Relaxed surfaces of Zr3Mn2Ni4 (P-1)

Miller indices refer to the conventional cell with roughly a = 4.9 Å, b = 5.0 Å, c = 12.3 Å, alpha = 90.0°, beta = 90.2°, gamma = 119.5°. A slab's termination, or an adsorbate's site, needn't be the most stable one. Unless it was free, the lattice is the bulk crystal's, which may come from another functional.

A (001) slab (4 Mn, 8 Ni and 6 Zr atoms, net moment 11.1 μB), relaxed in r2SCAN with the first 6 atoms held:
18
Lattice="5.0159 0 0 -2.4755 4.3127 0 0 0 25.7187" pbc="T T F"
Ni -0.082 1.528 11.544
Mn 2.425 1.523 11.575
Ni 1.184 3.682 11.554
Zr -1.39 3.697 13.061
Ni 3.662 0.814 13.598
Zr 1.112 2.262 14.099
Mn 0.109 2.851 7.35
Ni 1.315 0.648 7.796
Ni 2.644 2.908 7.798
Zr 3.744 0.76 8.92
Ni 1.162 2.25 9.567
Zr -1.269 3.653 10.05
Mn 2.386 0.14 15.638
Ni 3.655 2.279 15.638
Mn 4.891 0.122 15.666
Zr 1.145 2.331 17.116
Ni -1.338 3.754 17.667
Zr 3.648 0.927 18.11

A (001) slab (4 Mn, 8 Ni and 6 Zr atoms, net moment 11.4 μB), relaxed in r2SCAN with the first 6 atoms held:
18
Lattice="5.0159 0 0 -2.4755 4.3127 0 0 0 25.6798" pbc="T T F"
Zr -1.39 3.697 11.506
Ni 3.662 0.814 12.043
Zr 1.112 2.262 12.544
Mn 2.393 0.131 14.085
Mn 4.901 0.131 14.085
Ni 3.663 2.287 14.085
Zr 3.751 0.737 7.596
Ni 1.262 2.2 7.974
Zr -1.236 3.63 8.527
Ni -0.087 1.513 9.956
Mn 2.423 1.518 10.012
Ni 1.188 3.686 9.975
Zr 1.142 2.323 15.626
Ni -1.321 3.727 16.089
Zr 3.628 0.906 16.774
Ni 1.066 0.999 17.886
Ni 2.262 3.071 17.906
Mn -0.221 3.112 18.309

A (1-10) slab (12 Mn, 24 Ni and 18 Zr atoms, net moment 34.8 μB), relaxed in r2SCAN with the first 18 atoms held:
54
Lattice="5.0053 0 0 0.0547 12.2058 0 0 0 27.3246" pbc="T T F"
Zr 5.026 9.608 11.821
Ni 0.04 2.022 11.885
Zr 0.044 6.565 11.891
Mn 2.543 8.121 11.87
Mn 1.328 12.177 12.604
Ni 3.83 12.177 12.604
Mn 0.058 4.026 13.338
Zr 2.556 5.582 13.317
Ni 2.56 10.125 13.323
Zr 2.58 2.539 13.387
Ni 1.314 8.071 14.026
Ni 3.821 8.062 14.028
Zr 0.054 10.607 14.72
Zr 0.087 1.482 14.81
Ni 0.07 6.044 14.765
Mn 2.6 12.147 14.765
Ni 1.325 4.027 15.501
Ni 3.832 4.018 15.503
Zr 2.498 6.6 7.65
Mn 4.957 8.052 7.577
Zr 2.365 9.644 7.654
Ni 2.578 2 7.948
Mn 3.885 12.089 8.066
Ni 1.405 12.192 8.432
Zr 0.038 2.499 8.87
Mn 2.533 4.153 8.995
Ni 5.034 10.129 8.99
Zr 0.025 5.592 9.125
Ni 1.283 8.096 9.73
Ni 3.756 8.11 9.726
Zr 2.545 1.566 10.448
Zr 2.539 10.643 10.409
Mn 5.036 12.202 10.415
Ni 2.528 6.099 10.489
Ni 1.284 4.04 11.179
Ni 3.795 4.055 11.181
Mn 0.076 8.084 16.132
Zr 2.567 9.606 16.149
Ni 2.587 1.929 16.204
Zr 2.583 6.489 16.202
Ni 1.376 12.108 16.987
Mn 3.87 12.105 17.014
Mn 2.596 3.924 17.581
Zr 0.119 2.452 17.673
Ni 0.109 10.055 17.692
Zr 0.09 5.612 17.92
Ni 1.4 8.003 18.139
Ni 3.81 8.007 18.145
Ni 2.601 5.98 18.822
Zr 2.612 10.417 19.006
Zr 2.618 1.385 19.171
Mn 0.19 12.074 19.249
Ni 1.299 3.864 19.538
Ni 3.895 3.854 19.536

A (100) slab (12 Mn, 24 Ni and 18 Zr atoms, net moment 34.6 μB), relaxed in r2SCAN with the first 18 atoms held:
54
Lattice="4.9726 0 0 0.1708 12.2048 0 0 0 27.3972" pbc="T T F"
Ni 3.799 6.084 11.905
Zr 3.884 10.646 11.85
Mn 1.398 12.186 11.905
Zr 3.714 1.522 11.959
Mn 2.589 8.119 12.614
Ni 5.08 8.098 12.613
Ni 1.359 10.141 13.34
Zr 1.224 2.556 13.418
Ni 3.756 4.073 13.367
Zr 1.309 5.598 13.351
Ni 2.636 12.18 14.08
Mn 5.122 12.18 14.08
Zr 3.877 9.599 14.742
Ni 3.742 2.015 14.82
Zr 3.792 6.558 14.809
Ni 1.345 8.083 14.792
Mn 2.511 4.036 15.546
Ni 4.994 4.058 15.547
Mn 3.827 0.106 7.451
Zr 1.519 10.691 7.606
Zr 1.296 1.623 7.654
Ni 1.27 6.1 8.007
Mn 4.934 8.198 8.184
Ni 2.417 8.155 8.476
Zr 3.78 5.58 8.927
Ni 1.24 3.981 9.014
Ni 3.842 10.203 8.971
Zr 3.735 2.526 9.15
Ni 0.012 0.009 9.698
Mn 2.485 0.007 9.685
Zr 1.36 9.656 10.396
Ni 1.264 2.013 10.485
Zr 1.306 6.578 10.461
Ni 3.845 8.106 10.455
Ni 2.508 4.086 11.186
Mn 4.99 4.053 11.189
Ni 1.323 6.091 16.239
Zr 1.39 10.619 16.226
Zr 1.232 1.544 16.302
Mn 3.847 12.146 16.289
Mn 5.074 8.124 16.926
Ni 2.571 8.095 16.964
Ni 1.222 4.142 17.695
Zr 3.838 5.523 17.658
Ni 3.807 10.1 17.736
Zr 3.75 2.413 17.936
Ni 0.241 12.142 18.31
Mn 2.671 12.105 18.639
Ni 1.263 2.029 18.882
Zr 1.406 6.63 19.034
Ni 3.907 7.892 18.996
Zr 1.193 9.671 19.058
Ni 2.657 4.196 19.563
Mn 0.132 4.005 19.968

A (1-11) slab (12 Mn, 24 Ni and 18 Zr atoms, net moment 35.3 μB), relaxed in r2SCAN with the first 18 atoms held:
54
Lattice="5.0053 0 0 2.5142 13.0035 0 0 0 25.7194" pbc="T T F"
Ni 1.372 0.617 11.604
Ni 3.871 0.626 11.605
Ni 2.616 2.773 11.581
Ni 1.362 4.921 11.556
Ni 3.86 4.93 11.557
Ni 5.106 7.101 11.577
Mn 3.873 9.275 11.581
Ni 6.376 9.275 11.581
Ni 2.64 11.449 11.584
Zr 5.136 2.728 13.1
Zr 2.599 7.092 13.054
Zr 5.18 11.438 13.172
Mn 2.629 4.203 13.597
Mn 5.146 8.529 13.609
Mn 2.658 12.856 13.621
Zr 5.112 5.621 14.045
Zr 2.642 1.327 14.117
Zr 2.688 9.967 14.163
Mn 6.338 10.769 7.285
Ni 1.358 6.41 7.747
Ni 2.583 8.508 7.72
Ni 3.876 10.78 7.73
Ni 1.315 2.086 7.797
Ni 3.887 2.071 7.791
Ni 5.095 4.188 7.772
Ni 3.811 6.405 7.753
Ni 5.106 12.905 7.773
Zr 2.6 4.224 8.776
Zr 5.07 8.567 8.774
Zr 2.616 12.926 8.852
Mn 2.533 10.044 9.53
Mn 5.092 5.678 9.623
Mn 2.609 1.343 9.662
Zr 2.562 7.097 10.033
Zr 5.109 2.804 10.087
Zr 5.13 11.472 10.059
Ni 5.152 1.282 15.629
Ni 3.892 3.442 15.609
Ni 1.397 3.465 15.618
Ni 2.658 5.604 15.689
Ni 3.93 7.768 15.679
Mn 6.433 7.776 15.695
Ni 5.179 9.943 15.655
Ni 3.907 12.144 15.653
Ni 6.434 12.131 15.655
Zr 2.637 1.26 17.049
Zr 5.139 5.612 17.071
Zr 2.714 9.943 17.148
Mn 5.15 2.73 17.675
Mn 5.185 11.391 17.707
Mn 2.704 7.034 17.857
Zr 2.651 4.129 18.067
Zr 2.659 12.859 18.108
Zr 5.216 8.482 18.231

A (010) slab (12 Mn, 24 Ni and 18 Zr atoms, net moment 34.5 μB), relaxed in r2SCAN with the first 18 atoms held:
54
Lattice="5.0159 0 0 0.1148 12.2054 0 0 0 27.2315" pbc="T T F"
Zr 3.767 1.471 11.812
Ni 3.868 6.033 11.822
Zr 3.969 10.595 11.831
Ni 1.417 12.136 11.822
Ni 0.147 8.033 12.537
Mn 2.656 8.063 12.542
Zr 1.265 2.494 13.259
Ni 3.839 4.001 13.26
Zr 1.373 5.536 13.256
Ni 1.419 10.078 13.273
Mn 0.18 12.113 13.978
Mn 2.688 12.113 13.978
Ni 3.842 1.942 14.683
Zr 3.887 6.485 14.7
Ni 1.421 8.019 14.695
Zr 3.995 9.526 14.697
Ni 0.098 3.987 15.419
Mn 2.604 3.957 15.413
Ni 3.803 0.272 7.645
Zr 1.245 1.588 7.61
Zr 1.65 10.678 7.596
Ni 1.309 6.072 7.945
Mn 5.02 8.191 8.149
Ni 2.465 8.156 8.397
Zr 3.833 5.606 8.834
Ni 1.242 3.909 8.883
Zr 3.719 2.534 9.027
Ni 3.888 10.175 8.96
Mn 0.176 12.138 9.651
Mn 2.662 12.191 9.693
Ni 1.281 1.977 10.378
Zr 1.343 6.527 10.384
Ni 3.911 8.069 10.391
Zr 1.434 9.605 10.38
Mn 0.043 4.013 11.08
Ni 2.562 4.051 11.081
Zr 1.305 1.443 16.117
Ni 1.406 6.004 16.118
Zr 1.493 10.539 16.157
Ni 3.972 12.082 16.162
Mn 0.214 8.037 16.843
Ni 2.696 7.98 16.845
Ni 1.292 4.048 17.548
Zr 3.951 5.468 17.537
Ni 3.966 10 17.631
Zr 3.843 2.375 17.685
Mn 0.251 11.996 18.324
Mn 2.708 12.012 18.312
Ni 1.37 1.924 18.684
Zr 1.512 6.468 18.942
Ni 4.052 7.783 18.893
Zr 1.578 9.43 18.974
Ni 2.743 4.049 19.405
Mn 0.181 3.858 19.803

A (011) slab (12 Mn, 24 Ni and 18 Zr atoms, net moment 34.8 μB), relaxed in r2SCAN with the first 18 atoms held:
54
Lattice="5.0159 0 0 -2.3607 12.9012 0 0 0 25.7387" pbc="T T F"
Zr 3.767 3.546 11.58
Zr 1.373 7.859 11.581
Zr -1.021 12.101 11.606
Ni 1.303 2.097 12.104
Ni 3.839 6.414 12.099
Ni 1.421 10.68 12.108
Zr 3.854 0.648 12.627
Zr 1.265 4.993 12.601
Zr -1.128 9.236 12.626
Mn 0.065 2.796 14.143
Mn 2.573 2.796 14.143
Ni 3.842 4.949 14.128
Ni 0.098 7.123 14.138
Mn 2.604 7.092 14.143
Ni 1.393 9.246 14.143
Mn 0.181 11.4 14.144
Ni 2.687 11.37 14.149
Ni 1.304 0.643 14.159
Zr 1.244 2.117 7.569
Zr 1.463 10.843 7.615
Zr 3.679 6.501 7.683
Ni 3.813 0.699 8.023
Ni 1.242 5.059 8.043
Ni -1.224 9.292 8.042
Zr 3.733 3.593 8.573
Zr 1.184 7.959 8.582
Zr -1.017 12.128 8.601
Mn 0.037 1.385 10.043
Mn 2.537 1.403 10.032
Ni 1.297 3.546 10.028
Mn 0.06 5.695 10.06
Ni 2.562 5.735 10.051
Ni -1.175 7.845 10.062
Ni 0.128 9.991 10.061
Mn 2.635 10.001 10.074
Ni 1.419 12.13 10.06
Zr 1.314 4.936 15.649
Zr 3.891 0.589 15.664
Zr -1.09 9.229 15.651
Ni 1.307 7.834 16.133
Ni -1.088 12.102 16.148
Ni 3.854 3.54 16.17
Zr 1.379 1.993 16.804
Zr -1.161 6.35 16.803
Zr 1.45 10.62 16.824
Ni 1.398 6.204 17.9
Ni 2.769 8.478 17.928
Ni -1.006 10.513 17.931
Ni 0.36 12.733 17.946
Ni 3.875 1.912 17.965
Mn 0.125 4.117 18.258
Mn 2.619 4.106 18.252
Mn 0.243 8.402 18.376
Mn -2.173 12.731 18.378

A (-111) slab (12 Mn, 24 Ni and 18 Zr atoms, net moment 35.8 μB), relaxed in r2SCAN with the first 18 atoms held:
54
Lattice="5.0053 0 0 2.6004 12.893 0 0 0 26.7293" pbc="T T F"
Zr 5.125 4.772 11.591
Ni 1.316 2.09 11.715
Mn 3.819 2.09 11.715
Ni 2.616 8.536 11.715
Zr 5.112 12.301 11.838
Mn 2.629 10.916 12.382
Zr 5.136 9.458 12.924
Ni 5.052 0.398 13.08
Ni 3.871 6.883 13.085
Ni 6.378 6.875 13.09
Zr 2.633 4.253 13.286
Mn 5.092 2.786 13.76
Zr 2.545 1.32 14.234
Ni 5.132 5.175 14.441
Ni 3.907 11.583 14.436
Ni 6.406 11.591 14.431
Zr 2.642 9.008 14.596
Mn 5.149 7.55 15.138
Mn 1.348 0.739 7.444
Zr 2.583 3.748 7.74
Ni 3.913 0.87 7.828
Zr 2.496 11.007 7.917
Ni 5.076 7.157 8.081
Mn 5.045 9.562 8.214
Zr 2.576 7.907 8.676
Ni 5.106 11.935 8.951
Ni 1.283 5.415 9.102
Ni 3.885 5.404 9.104
Zr 5.088 2.841 9.178
Mn 2.515 1.425 9.637
Zr 2.641 12.851 10.168
Ni 3.838 10.216 10.305
Ni 6.376 10.211 10.311
Ni 2.586 3.771 10.408
Zr 5.094 7.725 10.516
Mn 2.607 6.18 11.071
Zr 2.699 6.084 15.682
Ni 5.159 9.929 15.761
Zr 5.055 0.855 15.898
Mn 1.32 3.515 15.914
Ni 3.848 3.494 15.868
Mn 5.161 12.291 16.404
Zr 2.65 10.878 16.993
Ni 3.912 8.311 17.113
Ni 6.409 8.305 17.107
Ni 2.59 1.783 17.216
Zr 5.194 5.793 17.582
Mn 2.695 4.14 18.07
Ni 2.672 6.544 18.183
Ni 1.282 0.018 18.268
Ni 3.886 0.004 18.268
Zr 5.109 2.551 18.341
Zr 5.157 10.319 18.538
Mn 2.655 8.855 19.129

A (101) slab (12 Mn, 24 Ni and 18 Zr atoms, net moment 34.8 μB), relaxed in r2SCAN with the first 18 atoms held:
54
Lattice="4.9726 0 0 2.6678 12.9684 0 0 0 26.7138" pbc="T T F"
Mn 3.895 10.762 11.594
Zr 6.382 12.195 12.162
Ni 2.518 1.883 12.298
Mn 5.008 1.863 12.291
Ni 3.856 8.354 12.26
Zr 1.317 4.486 12.442
Ni 3.842 5.928 12.938
Zr 6.374 7.373 13.399
Ni 3.799 3.543 13.641
Mn 2.646 10.027 13.641
Ni 5.133 10.027 13.641
Zr 3.891 12.68 13.883
Ni 3.756 1.157 14.344
Zr 1.309 2.6 14.84
Mn 2.589 5.222 14.991
Ni 5.08 5.203 14.984
Ni 6.41 11.7 15.022
Zr 3.884 7.859 15.12
Mn 6.544 12.162 7.462
Zr 1.256 0.667 8.109
Mn 2.399 3.343 8.193
Ni 6.343 9.761 8.441
Ni 4.822 3.395 8.487
Zr 3.85 5.981 8.461
Ni 6.288 7.447 8.945
Zr 3.868 8.998 9.155
Mn 5.145 11.553 9.524
Ni 1.309 5.026 9.578
Ni 2.661 11.518 9.58
Zr 3.732 1.163 9.743
Ni 1.286 2.61 10.286
Zr 3.764 4.059 10.768
Ni 1.269 0.21 10.94
Ni 2.602 6.679 10.889
Mn 5.05 6.7 10.894
Zr 6.395 9.281 11.015
Mn 6.309 9.302 15.739
Ni 6.334 6.886 16.337
Zr 3.825 10.78 16.282
Mn 2.548 0.385 16.387
Ni 4.997 0.414 16.399
Zr 3.844 2.991 16.486
Ni 1.385 4.478 16.995
Zr 3.984 5.845 17.445
Ni 1.339 2.084 17.706
Ni 2.552 8.525 17.729
Mn 4.963 8.465 17.869
Zr 6.322 11.101 18.125
Ni 3.997 12.65 18.351
Zr 3.8 1.135 18.823
Ni 2.868 3.721 18.756
Ni 3.776 10.35 18.796
Zr 1.652 6.513 18.995
Mn 5.287 3.803 19.13

A (1-20) slab (20 Mn, 40 Ni and 30 Zr atoms, net moment 54.7 μB), relaxed in r2SCAN with the first 36 atoms held:
90
Lattice="8.7004 0 0 -0.0347 12.2059 0 0 0 26.2344" pbc="T T F"
Mn 0 0 11.265
Ni 4.35 0 11.265
Ni 1.456 4.086 11.276
Mn 5.805 4.065 11.272
Mn 2.861 8.141 11.258
Ni 7.21 8.12 11.254
Zr 6.579 1.523 12.529
Ni 0.737 2.025 12.501
Zr 3.684 2.561 12.544
Ni 7.979 4.078 12.52
Zr 3.608 5.603 12.502
Ni 6.511 6.086 12.508
Zr 0.713 6.568 12.514
Ni 5.043 8.093 12.497
Zr 0.638 9.61 12.472
Ni 3.584 10.146 12.515
Zr 6.443 10.648 12.487
Mn 2.143 12.189 12.508
Ni 2.866 8.085 13.74
Mn 7.217 8.106 13.744
Mn 1.461 4.031 13.758
Ni 5.812 4.052 13.762
Ni -0.029 12.171 13.751
Mn 4.322 12.171 13.751
Zr 2.234 1.488 15.015
Ni 5.093 1.99 14.987
Zr 8.04 2.527 15.03
Ni 3.635 4.043 15.006
Zr 7.964 5.569 14.988
Ni 2.167 6.051 14.994
Zr 5.07 6.533 15
Ni 0.699 8.058 14.983
Zr 4.994 9.575 14.958
Ni 7.941 10.112 15.001
Zr 2.099 10.613 14.973
Mn 6.5 12.154 14.994
Mn 2.011 0.063 7.479
Zr 6.449 10.687 7.536
Zr 6.767 1.625 7.57
Zr 3.78 5.839 7.592
Zr 0.711 6.539 7.609
Zr 0.78 9.605 7.617
Zr 3.766 2.724 7.695
Ni 3.537 10.158 7.833
Ni 0.708 2.141 7.884
Ni 7.962 4.164 7.92
Ni 6.523 6.128 7.895
Ni 5.043 8.24 7.886
Mn 4.377 0.088 8.603
Ni 5.74 4.05 8.741
Mn 1.576 4.183 8.721
Ni 2.778 8.072 8.712
Mn 7.32 8.223 8.691
Ni 8.584 12.167 8.698
Mn 6.499 0.012 9.99
Zr 2.225 1.564 10.021
Ni 5.071 2.045 10.012
Ni 0.699 8.127 10.037
Zr 5.047 9.678 10.032
Ni 7.944 10.179 10.037
Zr 2.103 10.699 10.016
Zr 7.989 2.571 10.091
Ni 3.63 4.107 10.059
Zr 7.988 5.655 10.073
Ni 2.162 6.121 10.068
Zr 5.045 6.593 10.073
Mn 5.807 3.98 16.184
Mn 2.852 8.073 16.181
Ni 7.26 8.077 16.242
Mn 0.008 12.107 16.225
Ni 1.513 4.049 16.272
Ni 4.354 12.166 16.286
Ni 6.508 5.99 17.348
Ni 5.021 8.039 17.339
Ni 0.751 1.945 17.364
Zr 3.698 2.481 17.441
Ni 7.969 4.015 17.382
Zr 0.674 6.448 17.439
Ni 3.614 10.076 17.427
Zr 6.431 10.506 17.441
Zr 0.751 9.566 17.532
Zr 6.78 1.529 17.634
Zr 3.764 5.631 17.619
Mn 2.179 12.131 17.555
Ni 5.672 3.885 18.469
Ni 2.676 7.911 18.463
Ni 8.458 11.836 18.514
Mn 1.397 3.88 18.725
Mn 7.119 7.939 18.708
Mn 4.544 12.127 18.789

A (-112) slab (12 Mn, 24 Ni and 18 Zr atoms, net moment 36.2 μB), relaxed in r2SCAN with the first 21 atoms held:
54
Lattice="5.0053 0 0 0.1409 14.8605 0 0 0 25.5985" pbc="T T F"
Zr 5.05 6.183 11.049
Zr 5.059 11.116 11
Zr 0.034 1.312 11.058
Ni 1.286 3.746 11.92
Ni 3.785 3.752 11.913
Ni 1.314 8.649 11.911
Ni 3.821 8.643 11.918
Ni 1.371 13.628 11.915
Mn 3.873 13.628 11.915
Zr 2.547 1.279 12.831
Zr 2.556 6.212 12.781
Zr 2.566 11.083 12.772
Mn 0 0 13.69
Ni 0.04 2.484 13.687
Mn 0.058 4.959 13.703
Ni 0.07 7.43 13.69
Mn 5.089 9.902 13.676
Ni 5.106 12.377 13.693
Zr 2.599 13.581 14.549
Zr 2.58 3.777 14.607
Zr 2.59 8.649 14.599
Zr 2.522 3.664 7.666
Zr 2.629 14.246 7.667
Mn 1.408 11.106 8.205
Ni 1.2 1.435 8.474
Ni 3.802 1.422 8.485
Ni 3.981 11.314 8.544
Ni 1.197 6.026 8.564
Ni 3.854 6.061 8.571
Zr 4.875 8.647 9.151
Zr 5.131 13.652 9.226
Zr 5.024 3.785 9.302
Mn 2.488 7.465 10.104
Ni 2.561 9.93 10.133
Mn 2.558 12.44 10.082
Ni 2.492 0.06 10.162
Mn 2.522 2.536 10.213
Ni 2.537 4.957 10.212
Ni 1.312 6.247 15.409
Ni 3.825 6.244 15.41
Ni 1.364 11.093 15.407
Ni 3.837 11.093 15.399
Mn 1.279 1.299 15.487
Ni 3.791 1.264 15.512
Zr 5.117 13.362 16.263
Zr 0.087 8.793 16.375
Zr 0.074 3.951 16.505
Ni 2.565 4.803 16.912
Ni 2.594 9.661 16.905
Ni 2.592 14.748 17.12
Mn 2.615 12.26 17.246
Mn 2.581 7.271 17.265
Mn 2.545 2.464 17.47
Zr 4.954 0.955 17.87

A (01-1) slab (12 Mn, 24 Ni and 18 Zr atoms, net moment 34.6 μB), relaxed in r2SCAN with the first 18 atoms held:
54
Lattice="5.0159 0 0 -2.4256 12.9885 0 0 0 26.6557" pbc="T T F"
Ni 1.299 2.625 11.552
Zr 3.849 4.073 12.057
Ni 1.302 0.209 12.211
Mn 0.116 6.694 12.224
Ni 2.622 6.667 12.208
Zr 1.428 9.319 12.393
Ni -1.123 10.775 12.896
Zr 1.342 12.232 13.399
Mn 0.064 1.868 13.569
Ni 2.573 1.895 13.584
Ni -1.122 8.353 13.582
Zr 1.347 4.489 13.735
Ni 3.897 5.937 14.24
Zr 1.455 7.359 14.741
Ni 3.868 3.543 14.922
Mn 0.147 10.038 14.922
Mn 2.655 10.038 14.922
Zr -1.16 12.716 15.103
Ni 3.645 4.329 7.808
Zr 1.164 5.337 8.142
Mn 2.453 8.179 8.095
Ni 3.769 1.683 8.443
Ni -0.126 8.173 8.413
Zr -0.945 10.787 8.383
Ni 1.359 12.35 8.921
Zr 1.269 0.825 9.186
Ni 1.37 9.846 9.516
Mn 2.512 3.347 9.601
Ni 0.03 3.385 9.566
Zr 3.75 6.031 9.694
Ni 1.354 7.379 10.166
Zr -1.118 8.893 10.708
Mn 2.657 11.526 10.814
Ni 1.309 5.027 10.886
Mn 0.126 11.531 10.864
Zr 3.781 1.17 11.025
Ni 3.818 1.161 15.621
Zr 1.326 2.652 16.139
Ni 1.414 11.715 16.242
Ni 0.16 5.205 16.266
Mn 2.702 5.244 16.297
Zr -1.031 7.832 16.45
Ni 1.433 9.315 16.938
Zr -1.082 10.733 17.411
Ni 0.101 0.343 17.603
Mn 2.571 0.34 17.638
Ni 1.411 6.907 17.661
Zr 3.858 2.916 17.9
Ni 1.506 4.47 18.217
Ni 1.325 2.172 18.615
Zr -0.899 5.836 18.712
Mn 2.707 8.573 18.929
Mn 0.192 8.683 18.984
Zr 1.502 11.334 18.985

A (10-2) slab (12 Mn, 24 Ni and 18 Zr atoms, net moment 35.8 μB), relaxed in r2SCAN with the first 21 atoms held:
54
Lattice="4.9726 0 0 0.1495 14.9685 0 0 0 25.3266" pbc="T T F"
Zr 1.309 9.188 10.733
Mn 2.476 2.519 11.047
Ni 4.962 2.519 11.047
Zr 3.792 10.817 11.361
Ni 3.685 0.429 11.63
Ni 3.756 7.957 11.633
Zr 3.714 5.063 11.969
Ni 2.583 13.313 12.226
Mn 5.065 13.33 12.214
Zr 1.224 6.752 12.555
Mn 1.227 3.778 12.82
Ni 1.302 11.262 12.82
Zr 1.231 0.803 13.086
Mn 2.511 9.194 13.427
Ni 4.994 9.212 13.415
Zr 3.713 2.493 13.671
Ni 3.742 7.127 14.01
Ni 3.821 14.567 14.008
Zr 3.784 11.707 14.28
Ni 2.465 5.037 14.594
Mn 4.951 5.037 14.594
Mn 5.092 14.846 7.326
Ni 2.574 14.966 7.813
Zr 1.519 7.897 8.015
Ni 1.203 5.28 8.287
Ni 1.356 12.964 8.337
Zr 1.27 2.557 8.398
Mn 2.554 10.746 8.598
Zr 3.653 4.433 8.908
Ni 5.066 10.706 8.914
Mn 3.791 1.37 9.21
Ni 3.755 8.716 9.28
Zr 3.897 13.179 9.411
Mn 4.948 6.687 9.929
Ni 2.481 6.673 9.967
Zr 1.411 14.951 10.13
Ni 1.239 4.593 10.547
Ni 1.385 12.018 10.511
Zr 1.317 13.358 14.953
Ni 1.222 2.964 15.087
Ni 1.229 10.473 15.148
Zr 1.176 7.534 15.415
Mn 2.492 0.861 15.737
Ni 4.946 0.893 15.665
Zr 3.64 9.335 16.181
Ni 3.855 13.777 16.356
Mn 3.659 6.262 16.495
Zr 3.792 3.152 16.731
Ni 2.585 11.78 16.698
Mn 5.084 11.726 17.046
Zr 1.223 4.963 17.169
Ni 1.112 9.327 17.214
Ni 1.255 2.283 17.353
Zr 1.021 14.692 17.65

A (10-4) slab (20 Mn, 40 Ni and 30 Zr atoms, net moment 53.5 μB), relaxed in r2SCAN with the first 36 atoms held:
90
Lattice="4.9726 0 0 0.1282 21.226 0 0 0 26.2948" pbc="T T F"
Ni 3.777 1.762 11.261
Ni 1.323 5.274 11.276
Ni 3.842 8.786 11.291
Ni 1.359 12.333 11.274
Mn 3.874 15.887 11.276
Ni 1.416 19.442 11.278
Zr 1.245 0.935 12.533
Ni 0.042 3.541 12.522
Mn 2.533 3.528 12.539
Zr 3.806 6.181 12.503
Ni 0.107 10.567 12.531
Mn 2.589 10.58 12.515
Zr 3.877 13.173 12.52
Zr 1.387 14.96 12.508
Ni 0.139 17.667 12.527
Mn 2.625 17.667 12.527
Zr 3.864 20.373 12.546
Zr 1.317 7.927 12.551
Ni 3.763 1.775 13.78
Ni 1.28 5.322 13.762
Ni 3.799 8.833 13.777
Ni 1.345 12.345 13.792
Ni 3.835 15.892 13.775
Mn 1.377 19.446 13.777
Mn 0 0 15.028
Ni 2.486 0 15.028
Zr 1.239 2.707 15.047
Zr 3.721 4.494 15.034
Ni 2.518 7.1 15.023
Mn 5.008 7.087 15.04
Zr 1.309 9.74 15.004
Mn 0.092 14.139 15.016
Ni 2.583 14.126 15.033
Zr 1.38 16.732 15.022
Zr 3.862 18.519 15.009
Zr 3.792 11.486 15.052
Mn 2.807 10.426 7.481
Zr 3.918 13.184 7.532
Zr 1.21 0.932 7.62
Mn 2.567 3.503 7.562
Zr 1.278 7.975 7.596
Zr 1.318 15.102 7.623
Mn 2.638 17.669 7.564
Zr 3.955 20.27 7.635
Zr 3.892 6.093 7.658
Ni 0.287 10.496 7.794
Ni 0.077 3.513 7.891
Ni 0.139 17.691 7.868
Ni 3.737 1.66 8.702
Ni 1.396 5.353 8.715
Ni 3.866 8.686 8.744
Mn 1.476 12.366 8.656
Ni 3.841 15.819 8.703
Ni 1.456 19.534 8.694
Zr 1.325 2.612 10.047
Mn 0.132 7.021 10.036
Ni 2.611 7.02 10.046
Zr 1.447 9.619 10.047
Zr 3.911 11.432 10.015
Mn 0.139 14.084 9.986
Ni 2.63 14.102 10.023
Mn 0.178 21.209 10.028
Ni 2.656 21.218 10.033
Zr 3.791 4.389 10.072
Zr 1.386 16.8 10.067
Zr 3.855 18.607 10.065
Ni 3.733 8.889 16.235
Ni 1.325 12.376 16.232
Ni 3.819 15.908 16.245
Ni 1.374 19.427 16.217
Mn 3.685 1.799 16.252
Ni 1.253 5.365 16.323
Ni 4.989 10.658 17.401
Ni 0.118 17.67 17.389
Ni 4.933 3.578 17.473
Zr 3.582 6.289 17.45
Zr 3.861 20.264 17.546
Zr 1.183 0.975 17.608
Mn 2.457 3.598 17.618
Zr 1.101 8.186 17.622
Mn 2.51 10.645 17.572
Zr 3.827 13.209 17.561
Zr 1.305 15.101 17.567
Mn 2.603 17.683 17.587
Ni 1.312 12.684 18.539
Ni 3.811 15.627 18.547
Ni 1.362 19.749 18.524
Ni 3.668 1.535 18.554
Ni 3.585 8.618 18.58
Mn 0.965 5.492 18.819
